Relaxed crystal structures

Al2C (I41/amd), relaxed in r2SCAN:
{"group": "I4_1/amd", "origin": 2, "cell": {"a": 4.053, "c": 8.834}, "sites": [["Al", "8e", 0, 0.25, 0.108], ["C", "4a", 0, 0.75, 0.125]]}

Al2C (Pa-3), relaxed in r2SCAN:
{"group": "Pa-3", "cell": {"a": 5.228}, "sites": [["Al", "8c", 0.3589, 0.3589, 0.3589], ["C", "4a", 0, 0, 0]]}

Al2C (P-3m1), relaxed in r2SCAN:
{"group": "P-3m1", "cell": {"a": 3.443, "c": 7.984}, "sites": [["Al", "2d", "1/3", "2/3", 0.1058], ["Al", "2d", "1/3", "2/3", 0.6153], ["C", "2d", "1/3", "2/3", 0.3475]]}

Al2C (P-3), relaxed in r2SCAN:
{"group": "P-3", "cell": {"a": 5.803, "c": 31.806}, "sites": [["Al", "6g", 0.3333, 0, 0.0286], ["C", "6g", 0.6667, 0, 0.0392], ["Al", "6g", 0.6669, 0.0003, 0.0994], ["C", "6g", 0.3334, 0.0001, 0.1306], ["Al", "2c", 0, 0, 0.1619], ["Al", "2d", "1/3", "2/3", 0.1617], ["Al", "2d", "2/3", "1/3", 0.1619], ["C", "2c", 0, 0, 0.2222], ["C", "2d", "1/3", "2/3", 0.2218], ["C", "2d", "2/3", "1/3", 0.2221], ["Al", "6g", 0.332, 0.0002, 0.2325], ["Al", "2c", 0, 0, 0.2926], ["Al", "2d", "1/3", "2/3", 0.2887], ["Al", "2d", "2/3", "1/3", 0.2898], ["C", "6g", 0.3346, -0.0009, 0.3004], ["Al", "6g", 0.3765, -0.018, 0.3607], ["Al", "2d", "1/3", "2/3", 0.4291], ["Al", "6g", 0.8706, 0.6739, 0.4279], ["Al", "1b", 0, 0, 0.5], ["Al", "3f", 0.5, 0, 0.5]]}

Al2C (P21/c), relaxed in r2SCAN:
{"group": "P2_1/a", "cell": {"a": 5.733, "b": 3.293, "c": 53.102, "beta": 91.77}, "sites": [["C", "2a", 0, 0, 0], ["Al", "4e", 0.3392, 0, 0.0188], ["C", "4e", 0.3492, 0, 0.0549], ["Al", "4e", 0.0184, 0, 0.0613], ["Al", "4e", 0.3608, 0, 0.0958], ["C", "4e", 0.03, 0, 0.1023], ["Al", "4e", 0.04, 0.0001, 0.1384], ["C", "4e", 0.3792, 0.0001, 0.1572], ["Al", "4e", 0.7184, -0.0002, 0.176], ["C", "4e", 0.7283, -0.0005, 0.212], ["Al", "4e", 0.3976, 0.0006, 0.2185], ["Al", "4e", 0.74, -0.0007, 0.253], ["C", "4e", 0.4092, 0.0009, 0.2595], ["Al", "4e", 0.4193, -0.0016, 0.2955], ["C", "4e", 0.7582, -0.0079, 0.3142], ["Al", "4e", 0.096, 0.0067, 0.3334], ["Al", "4e", 0.0821, 0.2321, 0.3806], ["Al", "4e", 0.3448, 0.7493, 0.4142], ["Al", "4e", 0.1084, 0.2526, 0.4486], ["Al", "4e", 0.3697, 0.7487, 0.483]]}

Al2C (P-3), relaxed in r2SCAN:
{"group": "P-3", "cell": {"a": 5.717, "c": 28.108}, "sites": [["C", "1a", 0, 0, 0], ["C", "2d", "1/3", "2/3", 0], ["Al", "6g", 0.3333, 0.0001, 0.0355], ["C", "6g", 0.3334, 0.0003, 0.1036], ["Al", "2c", 0, 0, 0.1158], ["Al", "2d", "1/3", "2/3", 0.1159], ["Al", "2d", "2/3", "1/3", 0.1158], ["Al", "6g", 0.3334, 0.001, 0.1811], ["C", "2c", 0, 0, 0.1936], ["C", "2d", "1/3", "2/3", 0.1924], ["C", "2d", "2/3", "1/3", 0.1937], ["Al", "2c", 0, 0, 0.2621], ["Al", "2d", "1/3", "2/3", 0.26], ["Al", "2d", "2/3", "1/3", 0.2622], ["C", "6g", 0.3334, -0.0006, 0.2964], ["Al", "6g", 0.6506, -0.0172, 0.3331], ["Al", "2d", "1/3", "2/3", 0.4157], ["Al", "6g", 0.8376, 0.6671, 0.4204], ["Al", "1b", 0, 0, 0.5], ["Al", "3f", 0.5, 0, 0.5]]}

Al2C (P-3m1), relaxed in r2SCAN:
{"group": "P-3m1", "cell": {"a": 3.322, "c": 106.663}, "sites": [["Al", "2d", "1/3", "2/3", 0.0086], ["C", "2d", "2/3", "1/3", 0.0118], ["Al", "2d", "2/3", "1/3", 0.0297], ["C", "2d", "1/3", "2/3", 0.039], ["Al", "2c", 0, 0, 0.0484], ["C", "2c", 0, 0, 0.0663], ["Al", "2d", "1/3", "2/3", 0.0695], ["Al", "2c", 0, 0, 0.0866], ["C", "2d", "1/3", "2/3", 0.0898], ["Al", "2d", "1/3", "2/3", 0.1078], ["C", "2c", 0, 0, 0.1171], ["Al", "2d", "2/3", "1/3", 0.1265], ["C", "2d", "2/3", "1/3", 0.1444], ["Al", "2c", 0, 0, 0.1476], ["Al", "2d", "2/3", "1/3", 0.1647], ["C", "2c", 0, 0, 0.1679], ["Al", "2c", 0, 0, 0.1859], ["C", "2d", "2/3", "1/3", 0.1952], ["Al", "2d", "1/3", "2/3", 0.2045], ["C", "2d", "1/3", "2/3", 0.2225], ["Al", "2d", "2/3", "1/3", 0.2257], ["Al", "2d", "1/3", "2/3", 0.2428], ["C", "2d", "2/3", "1/3", 0.246], ["Al", "2d", "2/3", "1/3", 0.2639], ["C", "2d", "1/3", "2/3", 0.2733], ["Al", "2c", 0, 0, 0.2826], ["C", "2c", 0, 0, 0.3006], ["Al", "2d", "1/3", "2/3", 0.3037], ["Al", "2c", 0, 0, 0.321], ["C", "2d", "1/3", "2/3", 0.324], ["Al", "2d", "1/3", "2/3", 0.3421], ["Al", "2c", 0, 0, 0.3598], ["Al", "2d", "2/3", "1/3", 0.3784], ["Al", "2d", "1/3", "2/3", 0.3971], ["Al", "2c", 0, 0, 0.4159], ["Al", "2d", "2/3", "1/3", 0.4345], ["Al", "2d", "1/3", "2/3", 0.4532], ["Al", "2c", 0, 0, 0.4719], ["Al", "2d", "2/3", "1/3", 0.4906]]}

Al2C (P21/c), relaxed in r2SCAN:
{"group": "P2_1/a", "cell": {"a": 5.79, "b": 3.331, "c": 43.779, "beta": 90.57}, "sites": [["C", "2a", 0, 0, 0], ["Al", "4e", 0.3354, 0, 0.0227], ["C", "4e", 0.3384, 0.0001, 0.0664], ["Al", "4e", 0.0061, -0.0001, 0.0742], ["Al", "4e", 0.3421, 0.0001, 0.1158], ["C", "4e", 0.0098, -0.0001, 0.1235], ["Al", "4e", 0.0128, -0.0014, 0.1673], ["C", "4e", 0.3482, -0.0016, 0.19], ["Al", "4e", 0.6837, 0.0049, 0.2127], ["C", "4e", 0.6867, 0.0115, 0.2564], ["Al", "4e", 0.3547, -0.0129, 0.2641], ["Al", "4e", 0.6892, 0.019, 0.306], ["C", "4e", 0.3582, -0.0185, 0.3136], ["Al", "4e", 0.3719, -0.1241, 0.3574], ["Al", "4e", 0.6207, 0.2545, 0.3998], ["Al", "4e", 0.3716, 0.7462, 0.44], ["Al", "4e", 0.6236, 0.2481, 0.4801]]}

Al2C (P21/m), relaxed in r2SCAN:
{"group": "P2_1/m", "cell": {"a": 5.787, "b": 3.336, "c": 44.005, "beta": 90.72}, "sites": [["C", "2e", 0.25, 0.25, 0], ["Al", "2e", 0.5858, 0.25, 0.0226], ["Al", "2e", 0.0858, 0.75, 0.0226], ["C", "2e", 0.5898, 0.25, 0.0661], ["C", "2e", 0.0898, 0.75, 0.0661], ["Al", "2e", 0.2574, 0.25, 0.0738], ["Al", "2e", 0.7574, 0.75, 0.0738], ["Al", "2e", 0.5945, 0.25, 0.1152], ["Al", "2e", 0.0944, 0.75, 0.1152], ["C", "2e", 0.2621, 0.25, 0.1229], ["C", "2e", 0.762, 0.75, 0.1229], ["Al", "2e", 0.266, 0.25, 0.1664], ["Al", "2e", 0.7661, 0.75, 0.1664], ["C", "2e", 0.602, 0.25, 0.189], ["C", "2e", 0.1016, 0.75, 0.1889], ["Al", "2e", 0.9382, 0.25, 0.2116], ["Al", "2e", 0.437, 0.75, 0.2115], ["C", "2e", 0.9426, 0.25, 0.2552], ["C", "2e", 0.4407, 0.75, 0.255], ["Al", "2e", 0.6099, 0.25, 0.2626], ["Al", "2e", 0.1087, 0.75, 0.2627], ["Al", "2e", 0.9484, 0.25, 0.3051], ["Al", "2e", 0.4445, 0.75, 0.3041], ["C", "2e", 0.6141, 0.25, 0.3106], ["C", "2e", 0.1145, 0.75, 0.3131], ["Al", "2e", 0.6059, 0.25, 0.3538], ["Al", "2e", 0.1296, 0.75, 0.3579], ["Al", "2e", 0.3579, 0.25, 0.402], ["Al", "2e", 0.8818, 0.25, 0.4002], ["Al", "2e", 0.6232, 0.75, 0.4403], ["Al", "2e", 0.1165, 0.75, 0.441], ["Al", "2e", 0.3748, 0.25, 0.4799], ["Al", "2e", 0.8713, 0.25, 0.4805]]}

Al2C (P21/c), relaxed in r2SCAN:
{"group": "P2_1/c", "cell": {"a": 31.977, "b": 3.325, "c": 5.811, "beta": 91.06}, "sites": [["Al", "4e", 0.0278, 0.2451, 0.1282], ["Al", "4e", 0.0832, 0.7445, 0.8843], ["Al", "4e", 0.1408, 0.1286, 0.6443], ["Al", "4e", 0.2112, 0.5197, 0.4702], ["Al", "4e", 0.2685, 0.0134, 0.6456], ["Al", "4e", 0.3389, 0.5051, 0.4854], ["Al", "4e", 0.4011, 0.0015, 0.3231], ["Al", "4e", 0.4715, 0.5002, 0.1631], ["C", "4e", 0.2008, 0.0192, 0.6383], ["C", "4e", 0.279, 0.512, 0.4786], ["C", "4e", 0.37, 0.0017, 0.6543], ["C", "4e", 0.4609, 0.0001, 0.3299]]}
